Relaxed surfaces of AlPO4 (Pnma)

Miller indices refer to the conventional cell with roughly a = 8.3 Å, b = 6.0 Å, c = 4.7 Å. A slab's termination, or an adsorbate's site, needn't be the most stable one. Unless it was free, the lattice is the bulk crystal's, which may come from another functional.

A (110) slab (12 Al, 48 O and 12 P atoms), relaxed in r2SCAN with the first 24 atoms held:
72
Lattice="4.5969 0 0 0 10.407 0 0 0 27.9654" pbc="T T F"
O 3.749 7.663 11.92
O 3.615 0.113 12.084
O 2.626 5.187 12.179
O 3.147 2.794 12.378
P 2.143 10.116 12.38
Al 0 1.816 12.743
Al 2.298 7.019 12.743
O 1.45 0.837 13.108
P 2.454 3.922 13.105
O 1.971 8.851 13.306
O 0.982 3.518 13.401
O 0.848 6.376 13.565
O 3.147 4.275 14.401
O 3.28 7.132 14.565
O 4.27 1.799 14.659
P 0.156 6.728 14.86
O 3.749 9.813 14.858
Al 0 3.631 15.223
Al 2.298 8.835 15.223
P 4.441 0.534 15.585
O 0.848 7.857 15.588
O 0.327 5.464 15.786
O 1.317 0.131 15.881
O 1.45 2.988 16.045
O 2.208 4.606 6.739
O 1.177 7.156 6.801
O 2.777 1.501 7.113
O 3.426 9.424 7.142
P 2.065 6.03 7.386
O 3.456 6.611 7.416
Al 4.428 8.023 7.653
Al 2.418 3.126 7.763
P 2.727 0.164 7.902
O 1.278 10.179 8.276
O 0.836 2.784 8.42
O 1.504 5.713 8.761
O 3.421 0.408 9.232
O 3.314 3.427 9.367
O 4.5 8.332 9.512
P 0.183 3.038 9.776
Al 0.362 10.359 9.909
O 3.738 6.052 10.043
Al 2.132 5.328 10.367
O 0.844 4.104 10.616
O 0.365 1.759 10.656
P 4.443 7.231 10.65
O 1.314 6.897 11.044
O 1.488 9.713 11.064
O 3.787 0.938 16.901
O 3.613 3.754 16.921
P 2.145 3.42 17.315
O 3.143 6.546 17.35
O 2.663 8.892 17.309
Al 4.431 5.323 17.598
O 1.44 4.599 17.922
Al 2.661 0.292 18.056
P 2.481 7.612 18.189
O 2.201 2.318 18.454
O 1.015 7.223 18.599
O 1.122 10.243 18.733
O 3.803 4.938 19.205
O 3.135 7.866 19.545
O 3.577 0.472 19.689
P 0.429 0.08 20.064
Al 0.12 7.524 20.202
Al 2.129 2.628 20.312
O 1.158 4.039 20.549
P 4.364 4.621 20.58
O 1.127 1.227 20.824
O 0.479 9.15 20.853
O 3.475 3.495 21.164
O 4.507 6.045 21.227

A (021) slab (20 Al, 80 O and 20 P atoms), relaxed in r2SCAN with the first 56 atoms held:
120
Lattice="8.3972 0 0 0 11.0598 0 0 0 28.4453" pbc="T T F"
O 5.344 10.276 11.211
O 5.204 2.571 11.265
O 1.005 3.072 11.599
O 5.184 5.29 11.574
O 5.204 7.786 11.736
O 0.985 5.568 11.761
O 1.145 0.582 12.124
O 1.005 8.287 12.07
P 2.713 0.725 12.22
Al 4.199 3.619 12.306
Al 4.199 9.149 12.306
P 5.684 6.514 12.393
O 7.252 6.656 12.488
O 7.392 10.012 12.542
O 7.412 1.67 12.852
O 3.194 10.512 12.877
O 3.214 1.949 13.038
O 7.392 4.167 13.013
O 3.194 4.667 13.348
O 3.053 8.023 13.402
P 1.486 8.166 13.497
Al 0 0 13.584
Al 0 5.53 13.584
P 6.912 2.894 13.67
O 5.344 3.037 13.766
O 5.204 6.393 13.82
O 5.184 9.111 14.13
O 1.005 6.893 14.154
O 5.204 0.548 14.291
O 0.985 9.389 14.316
O 1.005 1.048 14.626
O 1.145 4.404 14.68
P 2.713 4.546 14.775
Al 4.199 1.911 14.861
Al 4.199 7.441 14.861
P 5.684 10.335 14.948
O 7.252 10.478 15.043
O 7.392 2.773 15.097
O 3.194 3.274 15.432
O 7.412 5.492 15.407
O 3.214 5.77 15.593
O 7.392 7.988 15.568
O 3.194 8.489 15.903
O 3.053 0.784 15.957
P 1.486 0.927 16.053
Al 0 3.821 16.139
Al 0 9.351 16.139
P 6.912 6.716 16.226
O 5.344 6.858 16.321
O 5.204 10.214 16.375
O 5.184 1.873 16.685
O 1.005 10.714 16.71
O 5.204 4.369 16.846
O 0.985 2.151 16.871
O 1.005 4.869 17.181
O 1.145 8.225 17.235
O 0.437 2.05 7.439
O 2.853 8.203 7.672
O 7.511 4.981 7.758
O 7.481 7.583 7.82
O 2.503 0.499 8.055
O 0.216 10.586 8.101
P 1.02 0.86 8.275
Al 8.24 3.487 8.443
P 7.013 6.257 8.488
O 5.499 6.25 8.651
Al 8.271 8.942 8.672
O 5.045 1.264 9.069
O 4.812 3.79 9.108
P 2.747 8.087 9.126
Al 3.672 0.093 9.363
O 1.055 4.34 9.452
O 1.178 8.052 9.549
O 7.046 2.791 9.632
O 0.96 1.466 9.66
P 5.477 2.574 9.751
Al 4.381 5.417 9.798
O 3.246 6.805 9.844
O 7.583 6.233 9.913
O 3.335 9.373 9.877
O 7.359 8.987 10.252
O 7.332 0.393 10.51
O 3.172 0.901 10.81
P 1.496 4.323 10.912
O 3.05 4.304 10.888
Al 0.142 7.17 11.018
Al 8.385 1.673 11.116
P 6.848 10.18 11.138
Al 4.186 5.767 17.33
P 2.649 8.32 17.307
Al 4.34 0.271 17.428
P 5.695 3.117 17.533
O 7.249 3.136 17.557
O 7.371 6.539 17.636
O 3.133 7.048 17.935
O 3.161 9.514 18.193
O 3.385 1.208 18.532
O 7.445 0.636 18.601
Al 0.183 2.024 18.647
O 7.533 9.128 18.568
P 1.278 4.867 18.694
O 2.847 4.649 18.814
O 5.159 5.974 18.785
O 5.376 10.449 18.897
O 5.254 3.1 18.993
Al 7.871 7.348 19.082
O 0.613 3.651 19.337
P 6.946 10.414 19.319
O 0.846 6.177 19.376
O 1.3 1.191 19.794
Al 4.072 9.558 19.773
P 2.814 1.183 19.957
Al 4.041 3.954 20.003
P 5.218 6.581 20.17
O 4.414 7.915 20.344
O 6.702 6.942 20.391
O 3.282 10.918 20.625
O 3.312 2.46 20.687
O 7.051 10.297 20.773
O 4.635 5.391 21.006
